Relaxed structures from a DFT study of RhCl(CO)2 adsorbed on Rh(211)

They can include metastable forms and reference structures, such as a clean host or a free molecule. Learned potentials proposed many of the starting structures, and made any amorphous part.

A slab (C2ClO2Rh73), relaxed in rev-vdW-DF2 with the first 36 atoms held:
78
Lattice="10.4379 0 0 -2.0876 10.227 0 0 0 25" pbc="T T F"
Rh 9.394 0.852 6
Rh 7.307 2.557 6
Rh 5.219 4.261 6
Rh 3.131 5.966 6
Rh 1.044 7.67 6
Rh -1.044 9.375 6
Rh 3.479 0 6.778
Rh 1.392 1.704 6.778
Rh -0.696 3.409 6.778
Rh 7.654 5.114 6.778
Rh 5.567 6.818 6.778
Rh 3.479 8.523 6.778
Rh 5.915 0.852 7.556
Rh 3.827 2.557 7.556
Rh 1.74 4.261 7.556
Rh -0.348 5.966 7.556
Rh 8.002 7.67 7.556
Rh 5.915 9.375 7.556
Rh 0 0 8.334
Rh 8.35 1.704 8.334
Rh 6.263 3.409 8.334
Rh 4.175 5.114 8.334
Rh 2.088 6.818 8.334
Rh 0 8.523 8.334
Rh 2.436 0.852 9.112
Rh 0.348 2.557 9.112
Rh 8.698 4.261 9.112
Rh 6.611 5.966 9.112
Rh 4.523 7.67 9.112
Rh 2.436 9.375 9.112
Rh 6.959 0 9.89
Rh 4.871 1.704 9.89
Rh 2.783 3.409 9.89
Rh 0.696 5.114 9.89
Rh -1.392 6.818 9.89
Rh 6.959 8.523 9.89
Rh 9.387 0.842 10.649
Rh 7.297 2.543 10.646
Rh 1.036 7.661 10.648
Rh 5.203 4.251 10.663
Rh 3.121 5.95 10.652
Rh -1.064 9.367 10.652
Rh 1.372 1.69 11.4
Rh 9.724 3.386 11.402
Rh 7.639 5.094 11.405
Rh 5.547 6.799 11.414
Rh 3.473 8.495 11.414
Rh 1.374 10.206 11.401
Rh 5.917 0.85 12.175
Rh 3.824 2.561 12.177
Rh 1.72 4.271 12.211
Rh -0.345 5.963 12.19
Rh 8.012 7.663 12.197
Rh 5.908 9.347 12.194
Rh 0.002 0.011 13.041
Rh 8.345 1.703 13.032
Rh 6.263 3.407 13.024
Rh 4.192 5.101 13.003
Rh 2.062 6.842 12.988
Rh -0.005 8.529 13.014
Rh 2.428 0.842 13.689
Rh 0.325 2.541 13.703
Rh 8.681 4.232 13.691
Rh 6.626 5.959 13.701
Rh 2.421 9.387 13.695
Rh 4.523 7.683 13.894
Rh 6.944 0.02 14.416
Rh 4.85 1.66 14.417
Rh 6.978 8.516 14.421
Rh 2.774 3.308 14.502
Rh 0.68 5.085 14.477
Rh 9.005 6.809 14.455
Rh 3.137 5.877 15.263
C 4.123 7.541 15.827
C 3.538 4.108 16.138
Cl -0.316 6.09 16.38
O 4.258 8.073 16.87
O 4.006 3.839 17.183

A slab (C2ClO2Rh73), relaxed in rev-vdW-DF2 with the first 36 atoms held:
78
Lattice="10.4379 0 0 -2.0876 10.227 0 0 0 25" pbc="T T F"
Rh 9.394 0.852 6
Rh 7.307 2.557 6
Rh 5.219 4.261 6
Rh 3.131 5.966 6
Rh 1.044 7.67 6
Rh -1.044 9.375 6
Rh 3.479 0 6.778
Rh 1.392 1.704 6.778
Rh -0.696 3.409 6.778
Rh 7.654 5.114 6.778
Rh 5.567 6.818 6.778
Rh 3.479 8.523 6.778
Rh 5.915 0.852 7.556
Rh 3.827 2.557 7.556
Rh 1.74 4.261 7.556
Rh -0.348 5.966 7.556
Rh 8.002 7.67 7.556
Rh 5.915 9.375 7.556
Rh 0 0 8.334
Rh 8.35 1.704 8.334
Rh 6.263 3.409 8.334
Rh 4.175 5.114 8.334
Rh 2.088 6.818 8.334
Rh 0 8.523 8.334
Rh 2.436 0.852 9.112
Rh 0.348 2.557 9.112
Rh 8.698 4.261 9.112
Rh 6.611 5.966 9.112
Rh 4.523 7.67 9.112
Rh 2.436 9.375 9.112
Rh 6.959 0 9.89
Rh 4.871 1.704 9.89
Rh 2.783 3.409 9.89
Rh 0.696 5.114 9.89
Rh -1.392 6.818 9.89
Rh 6.959 8.523 9.89
Rh 7.305 2.538 10.639
Rh 3.111 5.959 10.636
Rh 1.035 7.658 10.649
Rh 9.391 0.836 10.656
Rh 5.206 4.245 10.652
Rh -1.05 9.365 10.654
Rh 1.38 1.686 11.399
Rh 9.728 3.385 11.397
Rh 7.622 5.101 11.424
Rh 5.543 6.793 11.408
Rh 3.472 8.489 11.433
Rh 1.374 10.204 11.399
Rh 5.91 0.856 12.184
Rh 3.822 2.556 12.179
Rh 1.744 4.259 12.178
Rh -0.345 5.964 12.18
Rh 7.998 7.671 12.18
Rh 5.917 9.371 12.182
Rh 8.357 1.696 13.028
Rh 6.294 3.388 12.993
Rh 4.166 5.101 13.01
Rh 2.08 6.802 13.019
Rh 0.005 8.522 13.034
Rh -2.087 10.218 13.054
Rh 2.434 0.83 13.706
Rh 0.337 2.539 13.696
Rh 8.714 4.239 13.7
Rh 6.636 5.919 13.73
Rh 4.47 7.683 13.728
Rh 2.421 9.384 13.698
Rh 6.923 0 14.42
Rh 4.86 1.687 14.433
Rh 0.658 5.078 14.418
Rh -1.381 6.781 14.413
Rh 6.967 8.532 14.434
Rh 2.705 3.372 14.508
Rh 5.189 4.184 15.329
Cl 5.525 6.904 15.808
C 3.363 4.093 16.235
C 6.25 3.474 16.686
O 2.941 4.382 17.292
O 6.912 3.015 17.512

A slab (C2ClO2Rh73), relaxed in rev-vdW-DF2 with the first 36 atoms held:
78
Lattice="10.4379 0 0 -2.0876 10.227 0 0 0 25" pbc="T T F"
Rh 9.394 0.852 6
Rh 7.307 2.557 6
Rh 5.219 4.261 6
Rh 3.131 5.966 6
Rh 1.044 7.67 6
Rh -1.044 9.375 6
Rh 3.479 0 6.778
Rh 1.392 1.704 6.778
Rh -0.696 3.409 6.778
Rh 7.654 5.114 6.778
Rh 5.567 6.818 6.778
Rh 3.479 8.523 6.778
Rh 5.915 0.852 7.556
Rh 3.827 2.557 7.556
Rh 1.74 4.261 7.556
Rh -0.348 5.966 7.556
Rh 8.002 7.67 7.556
Rh 5.915 9.375 7.556
Rh 0 0 8.334
Rh 8.35 1.704 8.334
Rh 6.263 3.409 8.334
Rh 4.175 5.114 8.334
Rh 2.088 6.818 8.334
Rh 0 8.523 8.334
Rh 2.436 0.852 9.112
Rh 0.348 2.557 9.112
Rh 8.698 4.261 9.112
Rh 6.611 5.966 9.112
Rh 4.523 7.67 9.112
Rh 2.436 9.375 9.112
Rh 6.959 0 9.89
Rh 4.871 1.704 9.89
Rh 2.783 3.409 9.89
Rh 0.696 5.114 9.89
Rh -1.392 6.818 9.89
Rh 6.959 8.523 9.89
Rh 7.301 2.54 10.646
Rh 5.21 4.242 10.647
Rh 1.034 7.659 10.648
Rh 9.39 0.837 10.65
Rh 3.12 5.951 10.655
Rh -1.05 9.364 10.653
Rh 1.38 1.681 11.402
Rh 9.727 3.383 11.4
Rh 7.624 5.101 11.427
Rh 5.548 6.799 11.402
Rh 3.472 8.491 11.434
Rh 1.375 10.207 11.405
Rh 5.915 0.856 12.181
Rh 3.822 2.553 12.184
Rh 1.735 4.259 12.177
Rh -0.347 5.966 12.178
Rh 8 7.668 12.178
Rh 5.915 9.374 12.185
Rh 8.356 1.7 13.022
Rh 6.286 3.393 12.993
Rh 4.153 5.104 12.973
Rh 2.07 6.814 13.022
Rh 0.005 8.525 13.038
Rh 8.339 10.218 13.048
Rh 2.417 0.828 13.709
Rh 0.352 2.54 13.697
Rh 8.711 4.242 13.702
Rh 6.636 5.922 13.73
Rh 4.478 7.675 13.727
Rh 2.422 9.395 13.701
Rh 0.651 5.083 14.419
Rh -1.384 6.784 14.415
Rh 6.969 8.525 14.428
Rh 4.854 10.205 14.42
Rh 4.895 1.685 14.506
Rh 2.694 3.385 14.51
Rh 5.115 4.276 15.361
Cl 5.44 6.712 15.833
C 5.795 2.483 16.034
C 3.273 4.18 16.223
O 6.446 2.318 17.002
O 2.862 4.504 17.275

A slab (C2ClO2Rh73), relaxed in rev-vdW-DF2 with the first 36 atoms held:
78
Lattice="10.4379 0 0 -2.0876 10.227 0 0 0 25" pbc="T T F"
Rh 9.394 0.852 6
Rh 7.307 2.557 6
Rh 5.219 4.261 6
Rh 3.131 5.966 6
Rh 1.044 7.67 6
Rh -1.044 9.375 6
Rh 3.479 0 6.778
Rh 1.392 1.704 6.778
Rh -0.696 3.409 6.778
Rh 7.654 5.114 6.778
Rh 5.567 6.818 6.778
Rh 3.479 8.523 6.778
Rh 5.915 0.852 7.556
Rh 3.827 2.557 7.556
Rh 1.74 4.261 7.556
Rh -0.348 5.966 7.556
Rh 8.002 7.67 7.556
Rh 5.915 9.375 7.556
Rh 0 0 8.334
Rh 8.35 1.704 8.334
Rh 6.263 3.409 8.334
Rh 4.175 5.114 8.334
Rh 2.088 6.818 8.334
Rh 0 8.523 8.334
Rh 2.436 0.852 9.112
Rh 0.348 2.557 9.112
Rh 8.698 4.261 9.112
Rh 6.611 5.966 9.112
Rh 4.523 7.67 9.112
Rh 2.436 9.375 9.112
Rh 6.959 0 9.89
Rh 4.871 1.704 9.89
Rh 2.783 3.409 9.89
Rh 0.696 5.114 9.89
Rh -1.392 6.818 9.89
Rh 6.959 8.523 9.89
Rh 9.387 0.848 10.646
Rh 7.294 2.547 10.649
Rh 5.211 4.253 10.65
Rh 3.127 5.958 10.65
Rh 1.033 7.662 10.65
Rh -1.049 9.363 10.653
Rh 1.373 1.683 11.424
Rh 9.734 3.387 11.419
Rh 7.638 5.093 11.399
Rh 5.547 6.795 11.397
Rh 3.462 8.503 11.405
Rh 1.372 10.214 11.424
Rh 5.928 0.842 12.196
Rh 3.81 2.533 12.187
Rh 1.733 4.246 12.184
Rh -0.347 5.966 12.172
Rh 7.987 7.669 12.191
Rh 5.912 9.373 12.182
Rh 8.337 10.213 12.917
Rh 8.334 1.725 12.996
Rh 6.254 3.414 13.037
Rh 4.172 5.109 13.038
Rh 2.092 6.809 13.034
Rh 0.016 8.5 13.016
Rh 8.685 4.271 13.692
Rh 6.6 5.956 13.694
Rh 4.506 7.644 13.695
Rh 2.45 9.362 13.697
Rh 2.43 0.805 13.912
Rh 0.323 2.586 13.895
Rh 4.876 1.688 14.418
Rh 2.808 3.418 14.425
Rh 0.669 5.14 14.419
Rh 9.026 6.786 14.42
Rh 6.942 0.009 14.458
Rh 6.967 8.45 14.458
Rh 0.202 0.315 15.446
C 2.187 0.221 15.759
C -0.063 2.297 15.793
Cl 6.341 9.833 16.331
O -0.339 2.835 16.805
O 0.643 10.149 16.762

A slab (C2ClO2Rh73), relaxed in rev-vdW-DF2 with the first 36 atoms held:
78
Lattice="10.4379 0 0 -2.0876 10.227 0 0 0 25" pbc="T T F"
Rh 9.394 0.852 6
Rh 7.307 2.557 6
Rh 5.219 4.261 6
Rh 3.131 5.966 6
Rh 1.044 7.67 6
Rh -1.044 9.375 6
Rh 3.479 0 6.778
Rh 1.392 1.704 6.778
Rh -0.696 3.409 6.778
Rh 7.654 5.114 6.778
Rh 5.567 6.818 6.778
Rh 3.479 8.523 6.778
Rh 5.915 0.852 7.556
Rh 3.827 2.557 7.556
Rh 1.74 4.261 7.556
Rh -0.348 5.966 7.556
Rh 8.002 7.67 7.556
Rh 5.915 9.375 7.556
Rh 0 0 8.334
Rh 8.35 1.704 8.334
Rh 6.263 3.409 8.334
Rh 4.175 5.114 8.334
Rh 2.088 6.818 8.334
Rh 0 8.523 8.334
Rh 2.436 0.852 9.112
Rh 0.348 2.557 9.112
Rh 8.698 4.261 9.112
Rh 6.611 5.966 9.112
Rh 4.523 7.67 9.112
Rh 2.436 9.375 9.112
Rh 6.959 0 9.89
Rh 4.871 1.704 9.89
Rh 2.783 3.409 9.89
Rh 0.696 5.114 9.89
Rh -1.392 6.818 9.89
Rh 6.959 8.523 9.89
Rh 9.386 0.843 10.648
Rh 5.212 4.251 10.649
Rh 3.122 5.952 10.646
Rh 7.287 2.549 10.652
Rh 1.028 7.66 10.663
Rh -1.054 9.359 10.652
Rh 1.385 1.677 11.414
Rh 9.725 3.388 11.401
Rh 7.635 5.099 11.4
Rh 5.549 6.795 11.402
Rh 3.463 8.503 11.405
Rh 1.371 10.208 11.414
Rh 5.924 0.845 12.197
Rh 3.821 2.529 12.194
Rh 1.742 4.26 12.175
Rh -0.351 5.97 12.177
Rh 7.983 7.68 12.211
Rh 5.918 9.372 12.189
Rh 10.412 0.024 12.988
Rh 8.346 1.711 13.014
Rh 6.265 3.42 13.041
Rh 4.17 5.112 13.032
Rh 2.088 6.816 13.024
Rh 0.017 8.51 13.004
Rh 0.333 2.569 13.695
Rh 8.69 4.252 13.689
Rh 6.588 5.95 13.703
Rh 4.505 7.641 13.691
Rh 2.451 9.368 13.7
Rh 2.436 0.865 13.893
Rh 4.89 1.698 14.421
Rh 2.768 3.429 14.416
Rh 0.675 5.07 14.417
Rh 9.036 6.717 14.503
Rh 6.942 8.494 14.477
Rh 4.83 10.218 14.456
Rh -1.039 9.286 15.263
C 2.033 0.723 15.826
C -0.652 7.516 16.145
Cl 5.946 9.498 16.381
O 2.167 1.254 16.869
O -0.197 7.248 17.196
